Relaxed crystal structures

Co (P4132), relaxed in r2SCAN:
{"group": "P4_132", "cell": {"a": 6.02}, "sites": [["Co", "8c", 0.0558, 0.0558, 0.0558], ["Co", "12d", 0.125, 0.1991, 0.4491]]}

As (Fm-3m), no spin, relaxed in r2SCAN:
{"group": "Fm-3m", "cell": {"a": 4.243}, "sites": [["As", "4a", 0, 0, 0]]}
